Relaxed surfaces of HfW4O12 (I4/mmm)

Miller indices refer to the conventional cell with roughly a = 7.8 Å, c = 7.4 Å. A slab's termination, or an adsorbate's site, needn't be the most stable one. Unless it was free, the lattice is the bulk crystal's, which may come from another functional.

A (211) slab with H added as an adsorbate (1 H, 6 Hf, 72 O and 24 W atoms, net moment 1 μB), relaxed in r2SCAN+U with the first 30 atoms held:
103
Lattice="10.5879 0 0 0.6093 13.077 0 0 0 24.335" pbc="T T F"
O 1.141 1.249 6.439
O 1.695 7.58 6.479
O 7.26 0.626 6.804
O 6.551 6.418 6.799
O 5.696 9.235 6.803
O 5.445 12.877 6.757
O 5.497 2.732 6.928
W 2.471 5.68 6.867
O 4.199 6.354 6.955
W 8.804 12.233 7.067
O 10.59 12.365 7.127
O 0.717 5.575 7.446
O 3.326 4.074 7.606
Hf 5.484 4.709 7.724
O 3.548 10.669 7.737
W 0.178 1.051 7.827
W 5.802 7.725 7.807
O 7.818 10.817 7.807
Hf 5.429 11.123 7.759
W 5.507 1.179 7.859
W 0.525 7.536 7.873
O 9.319 2.257 8.048
O 9.62 8.68 8.045
O 7.47 4.173 8.1
O 3.921 1.605 8.714
O 4.232 8.146 8.789
O 7.072 8.486 8.856
O 1.492 8.84 8.897
O 1.222 2.295 8.954
O 6.759 1.893 9.069
O 6.218 12.613 9.078
O 5.826 6.125 9.199
W 8.287 3.166 9.343
W 2.958 3.162 9.378
W 3.249 9.664 9.353
W 8.506 9.651 9.436
O 0.145 0.15 9.598
O 4.778 3.976 9.659
O 10.862 6.841 9.707
O 9.836 4.196 9.786
O 5.057 10.527 9.764
O 2.053 4.629 9.964
O 10.327 10.379 10.004
O 2.367 11.061 10.181
O 7.632 10.816 10.489
O 7.264 4.175 10.677
O 8.991 8.341 10.745
O 8.857 1.915 10.751
W 0.447 5.263 10.928
Hf 0.507 8.659 10.865
W 5.956 11.909 10.933
Hf 0.427 1.77 10.984
W 5.73 5.193 10.988
W 0.775 11.802 11.01
O 2.489 2.226 11.122
O 2.613 8.548 11.144
O 4.542 12.989 11.202
O 4.188 6.203 11.408
O 9.816 12.4 11.713
O 9.401 5.851 11.818
O 1.329 0.106 11.889
O 1.54 6.268 12.01
O 0.385 3.656 12.106
O 6.727 6.508 12.175
O 7.053 13.06 12.207
O 0.946 10.266 12.276
W 8.24 0.908 12.499
W 8.54 7.272 12.516
W 3.217 7.366 12.548
O 5.905 10.958 12.644
W 3.059 1.025 12.658
O 4.476 2.104 12.826
O 10.346 8.158 12.832
O 10.073 1.49 12.922
O 5.584 4.447 12.887
O 4.731 8.636 12.973
O 7.552 8.911 12.98
O 7.381 2.422 13.232
O 4.328 12.874 13.784
O 1.912 1.885 13.861
W 0.284 2.957 13.977
W 6.057 9.338 13.952
W 0.697 9.409 13.984
O 2.208 8.473 14.143
Hf 6.398 12.408 14.118
W 5.803 2.876 14.184
Hf 6.321 5.962 14.188
O 4.041 6.323 14.211
O 8.213 6.494 14.219
O 8.593 12.832 14.273
O 1.266 4.64 14.604
O 11.111 11.296 14.693
W 3.033 4.847 14.796
H 4.146 10.891 14.807
O 5.724 1.202 14.949
O 7.404 10.7 14.882
O 5.069 10.735 15.044
W 9.284 11.225 14.994
O 6.117 7.943 15.063
O 9.736 9.362 15.149
O 4.024 3.433 15.168
O 6.522 4.281 15.21
O 9.797 2.926 15.283

A (211) slab with H added as an adsorbate (1 H, 6 Hf, 72 O and 24 W atoms, net moment 1 μB), relaxed in r2SCAN+U with the first 30 atoms held:
103
Lattice="10.5879 0 0 0.6093 13.077 0 0 0 24.335" pbc="T T F"
O 1.141 1.249 6.439
O 1.695 7.58 6.479
O 7.26 0.626 6.804
O 6.551 6.418 6.799
O 5.696 9.235 6.803
O 5.445 12.877 6.757
O 5.497 2.732 6.928
W 2.471 5.68 6.867
O 4.199 6.354 6.955
W 8.804 12.233 7.067
O 10.59 12.365 7.127
O 0.717 5.575 7.446
O 3.326 4.074 7.606
Hf 5.484 4.709 7.724
O 3.548 10.669 7.737
W 0.178 1.051 7.827
W 5.802 7.725 7.807
O 7.818 10.817 7.807
Hf 5.429 11.123 7.759
W 5.507 1.179 7.859
W 0.525 7.536 7.873
O 9.319 2.257 8.048
O 9.62 8.68 8.045
O 7.47 4.173 8.1
O 3.921 1.605 8.714
O 4.232 8.146 8.789
O 7.072 8.486 8.856
O 1.492 8.84 8.897
O 1.222 2.295 8.954
O 6.759 1.893 9.069
O 6.24 12.635 9.073
O 5.849 6.108 9.21
W 8.27 3.162 9.335
W 2.963 3.169 9.373
W 3.268 9.677 9.365
W 8.501 9.656 9.417
O 0.09 0.194 9.626
O 4.783 3.976 9.661
O 10.852 6.844 9.724
O 9.842 4.136 9.822
O 5.077 10.584 9.768
O 2.049 4.635 9.951
O 10.279 10.451 9.987
O 2.286 11.11 10.213
O 7.617 10.814 10.501
O 7.27 4.148 10.685
O 8.832 1.87 10.78
O 8.997 8.362 10.754
Hf 0.495 8.727 10.805
W 0.459 5.282 10.934
W 5.982 11.915 10.913
Hf 0.441 1.828 10.98
W 5.739 5.2 10.981
W 0.798 11.833 10.993
O 2.504 2.256 11.126
O 2.586 8.567 11.178
O 4.553 13.004 11.225
O 4.205 6.192 11.425
O 9.396 5.846 11.805
O 9.775 12.441 11.779
O 1.328 0.17 11.899
O 1.569 6.235 12.027
O 0.402 3.678 12.133
O 6.452 0.015 12.208
O 6.742 6.509 12.17
O 0.881 10.285 12.271
W 8.263 0.919 12.477
W 8.564 7.286 12.498
W 3.216 7.374 12.545
O 5.905 10.976 12.645
W 3.067 1.03 12.652
O 4.487 2.116 12.829
O 10.373 8.137 12.814
O 10.068 1.533 12.933
O 5.633 4.434 12.899
O 4.731 8.653 12.964
O 7.558 8.92 12.969
O 7.408 2.346 13.219
O 4.329 12.893 13.804
O 1.934 1.91 13.872
W 6.063 9.349 13.932
W 0.308 2.976 13.99
W 0.696 9.402 13.964
O 2.21 8.47 14.14
Hf 6.399 12.419 14.099
W 5.784 2.893 14.213
Hf 6.361 5.973 14.185
O 4.064 6.326 14.217
O 8.242 6.508 14.212
O 8.608 12.874 14.234
O 1.298 4.655 14.642
O 0.535 11.302 14.678
W 3.06 4.862 14.808
H 4.169 10.903 14.823
O 7.43 10.73 14.855
O 5.745 1.219 14.956
O 6.129 7.95 15.044
O 5.097 10.742 15.046
W 9.303 11.246 14.968
O 9.736 9.378 15.128
O 4.061 3.437 15.185
O 6.554 4.279 15.216
O 9.797 2.968 15.279

A (211) slab with H added as an adsorbate (1 H, 6 Hf, 72 O and 24 W atoms, net moment 3 μB), relaxed in r2SCAN+U with the first 30 atoms held:
103
Lattice="10.5879 0 0 0.6093 13.077 0 0 0 24.335" pbc="T T F"
O 1.141 1.249 6.439
O 1.695 7.58 6.479
O 7.26 0.626 6.804
O 6.551 6.418 6.799
O 5.696 9.235 6.803
O 5.445 12.877 6.757
O 5.497 2.732 6.928
W 2.471 5.68 6.867
O 4.199 6.354 6.955
W 8.804 12.233 7.067
O 10.59 12.365 7.127
O 0.717 5.575 7.446
O 3.326 4.074 7.606
Hf 5.484 4.709 7.724
O 3.548 10.669 7.737
W 0.178 1.051 7.827
W 5.802 7.725 7.807
O 7.818 10.817 7.807
Hf 5.429 11.123 7.759
W 5.507 1.179 7.859
W 0.525 7.536 7.873
O 9.319 2.257 8.048
O 9.62 8.68 8.045
O 7.47 4.173 8.1
O 3.921 1.605 8.714
O 4.232 8.146 8.789
O 7.072 8.486 8.856
O 1.492 8.84 8.897
O 1.222 2.295 8.954
O 6.759 1.893 9.069
O 6.213 12.617 9.081
O 5.858 6.119 9.196
W 2.964 3.165 9.374
W 8.246 3.181 9.36
W 3.245 9.64 9.37
W 8.528 9.631 9.448
O 0.13 0.15 9.613
O 4.783 3.985 9.65
O 10.844 6.829 9.69
O 9.836 4.164 9.814
O 5.056 10.523 9.775
O 2.059 4.629 9.972
O 10.347 10.35 10.049
O 2.37 11.113 10.157
O 7.639 10.813 10.486
O 7.275 4.122 10.684
O 8.868 1.841 10.768
O 9.001 8.328 10.751
W 0.445 5.269 10.92
Hf 0.58 8.611 10.91
W 5.973 11.892 10.925
Hf 0.458 1.773 10.962
W 5.684 5.24 10.986
W 0.809 11.783 10.996
O 2.513 2.229 11.123
O 2.641 8.575 11.071
O 4.558 12.982 11.226
O 4.222 6.185 11.424
O 9.406 5.857 11.829
O 9.829 12.402 11.761
O 1.345 0.122 11.892
O 1.507 6.313 11.996
O 0.403 3.654 12.099
O 6.745 6.488 12.196
O 7.085 13.07 12.176
O 1.003 10.272 12.279
W 8.272 0.92 12.461
W 8.552 7.28 12.527
W 3.076 1.019 12.658
W 3.192 7.394 12.666
O 5.924 10.968 12.656
O 4.486 2.106 12.836
O 10.088 1.492 12.921
O 5.633 4.396 12.907
O 10.345 8.191 12.867
O 7.56 8.921 12.994
O 4.74 8.647 13.065
O 7.43 2.338 13.172
O 4.345 12.889 13.81
O 1.936 1.912 13.867
W 0.298 2.967 13.959
W 6.084 9.337 13.997
W 0.717 9.445 14.003
Hf 6.418 12.412 14.092
W 5.806 2.9 14.21
Hf 6.341 5.958 14.206
O 8.231 6.529 14.238
O 8.625 12.876 14.202
O 4.127 6.266 14.297
O 2.196 8.533 14.316
O 1.266 4.674 14.521
O 0.543 11.355 14.651
H 4.187 10.901 14.843
O 5.789 1.22 14.937
W 3.026 4.814 14.857
O 7.447 10.753 14.89
W 9.317 11.268 14.991
O 6.181 7.955 15.116
O 5.116 10.761 15.071
O 6.645 4.265 15.197
O 9.768 9.43 15.206
O 9.798 2.961 15.258
O 4.176 3.474 15.262

A (211) slab with H added as an adsorbate (1 H, 6 Hf, 72 O and 24 W atoms, net moment 1 μB), relaxed in r2SCAN+U with the first 30 atoms held:
103
Lattice="10.5879 0 0 0.6093 13.077 0 0 0 24.335" pbc="T T F"
O 1.141 1.249 6.439
O 1.695 7.58 6.479
O 7.26 0.626 6.804
O 6.551 6.418 6.799
O 5.696 9.235 6.803
O 5.445 12.877 6.757
O 5.497 2.732 6.928
W 2.471 5.68 6.867
O 4.199 6.354 6.955
W 8.804 12.233 7.067
O 10.59 12.365 7.127
O 0.717 5.575 7.446
O 3.326 4.074 7.606
Hf 5.484 4.709 7.724
O 3.548 10.669 7.737
W 0.178 1.051 7.827
W 5.802 7.725 7.807
O 7.818 10.817 7.807
Hf 5.429 11.123 7.759
W 5.507 1.179 7.859
W 0.525 7.536 7.873
O 9.319 2.257 8.048
O 9.62 8.68 8.045
O 7.47 4.173 8.1
O 3.921 1.605 8.714
O 4.232 8.146 8.789
O 7.072 8.486 8.856
O 1.492 8.84 8.897
O 1.222 2.295 8.954
O 6.759 1.893 9.069
O 6.217 12.618 9.079
O 5.857 6.119 9.196
W 2.964 3.166 9.377
W 8.24 3.175 9.359
W 3.244 9.644 9.369
W 8.531 9.629 9.446
O 0.123 0.153 9.615
O 4.785 3.986 9.652
O 10.83 6.823 9.679
O 9.845 4.147 9.824
O 5.058 10.521 9.772
O 2.062 4.63 9.978
O 10.347 10.343 10.054
O 2.365 11.11 10.156
O 7.643 10.811 10.484
O 7.28 4.127 10.68
O 8.858 1.84 10.771
O 9.001 8.323 10.751
W 0.439 5.266 10.914
Hf 0.586 8.596 10.914
W 5.975 11.89 10.925
Hf 0.453 1.78 10.964
W 5.688 5.244 10.99
W 0.8 11.782 10.996
O 2.508 2.224 11.119
O 2.648 8.573 11.075
O 4.552 12.967 11.216
O 4.22 6.179 11.431
O 9.4 5.853 11.821
O 9.827 12.407 11.768
O 1.337 0.123 11.884
O 1.479 6.358 11.972
O 0.431 3.671 12.12
O 6.746 6.504 12.191
O 7.084 13.068 12.177
O 1 10.268 12.276
W 8.269 0.929 12.471
W 8.557 7.283 12.519
W 3.072 1.013 12.653
W 3.182 7.389 12.662
O 5.929 10.96 12.652
O 4.487 2.098 12.808
O 10.082 1.514 12.917
O 5.663 4.411 12.909
O 10.339 8.197 12.871
O 7.566 8.919 12.994
O 4.739 8.64 13.063
O 7.411 2.334 13.189
O 4.349 12.879 13.798
O 1.934 1.875 13.865
W 0.323 2.974 13.969
W 6.084 9.333 13.991
W 0.714 9.451 14.004
Hf 6.416 12.41 14.088
W 5.773 2.898 14.209
Hf 6.379 5.955 14.21
O 8.26 6.499 14.232
O 8.621 12.879 14.208
O 4.133 6.303 14.334
O 2.194 8.537 14.307
O 1.321 4.634 14.616
O 0.537 11.36 14.646
W 3.079 4.874 14.844
H 4.182 10.884 14.838
O 5.763 1.217 14.934
O 7.443 10.75 14.889
W 9.312 11.268 14.995
O 6.196 7.946 15.105
O 5.111 10.749 15.066
O 9.784 2.986 15.234
O 4.065 3.415 15.182
O 6.562 4.263 15.235
O 9.77 9.433 15.213

A (211) slab (6 Hf, 72 O and 24 W atoms), relaxed in r2SCAN+U with the first 30 atoms held:
102
Lattice="10.5879 0 0 0.6093 13.077 0 0 0 24.335" pbc="T T F"
O 1.141 1.249 6.439
O 1.695 7.58 6.479
O 7.26 0.626 6.804
O 6.551 6.418 6.799
O 5.696 9.235 6.803
O 5.445 12.877 6.757
O 5.497 2.732 6.928
W 2.471 5.68 6.867
O 4.199 6.354 6.955
W 8.804 12.233 7.067
O 10.59 12.365 7.127
O 0.717 5.575 7.446
O 3.326 4.074 7.606
Hf 5.484 4.709 7.724
O 3.548 10.669 7.737
W 0.178 1.051 7.827
W 5.802 7.725 7.807
O 7.818 10.817 7.807
Hf 5.429 11.123 7.759
W 5.507 1.179 7.859
W 0.525 7.536 7.873
O 9.319 2.257 8.048
O 9.62 8.68 8.045
O 7.47 4.173 8.1
O 3.921 1.605 8.714
O 4.232 8.146 8.789
O 7.072 8.486 8.856
O 1.492 8.84 8.897
O 1.222 2.295 8.954
O 6.759 1.893 9.069
O 6.224 12.616 9.072
O 5.849 6.119 9.205
W 8.268 3.162 9.339
W 2.96 3.175 9.389
W 3.249 9.663 9.352
W 8.51 9.654 9.432
O 0.136 0.155 9.607
O 4.786 3.981 9.654
O 10.862 6.838 9.707
O 9.831 4.141 9.819
O 5.057 10.529 9.762
O 2.038 4.62 9.975
O 10.33 10.39 10
O 2.362 11.073 10.171
O 7.645 10.832 10.469
O 7.275 4.135 10.685
O 8.844 1.843 10.761
O 8.999 8.358 10.75
Hf 0.502 8.662 10.871
W 5.968 11.912 10.93
Hf 0.45 1.798 10.967
W 5.743 5.201 10.994
W 0.416 5.283 10.956
W 0.779 11.809 11
O 2.493 2.23 11.126
O 2.619 8.533 11.123
O 4.536 12.979 11.2
O 4.204 6.168 11.412
O 9.807 12.406 11.738
O 9.4 5.902 11.801
O 1.327 0.119 11.876
O 1.55 6.253 12.018
O 0.374 3.663 12.138
O 6.743 6.494 12.188
O 0.976 10.272 12.244
O 7.068 13.074 12.184
W 8.239 0.934 12.481
W 3.218 7.364 12.539
W 8.531 7.35 12.562
O 5.974 10.946 12.612
W 3.067 0.997 12.667
O 4.466 2.106 12.809
O 10.067 1.487 12.91
O 5.63 4.413 12.895
O 10.368 8.194 12.853
O 4.712 8.635 12.941
O 7.571 8.904 13.015
O 7.403 2.361 13.171
O 4.368 12.874 13.783
O 1.915 1.856 13.873
W 0.292 2.937 13.984
W 5.973 9.348 14.003
W 0.77 9.441 13.982
O 2.24 8.444 14.126
Hf 6.412 12.332 14.12
W 5.762 2.876 14.207
Hf 6.374 5.961 14.198
O 4.034 6.272 14.189
O 8.264 6.454 14.226
O 8.641 12.89 14.186
O 1.281 4.603 14.646
O 0.598 11.358 14.589
W 3.044 4.822 14.801
O 7.568 10.708 14.842
O 5.77 1.192 14.908
O 5.209 10.664 14.968
W 9.371 11.273 14.965
O 6.084 7.887 15.057
O 4.053 3.397 15.183
O 6.537 4.25 15.22
O 9.887 9.429 15.226
O 9.761 2.919 15.253
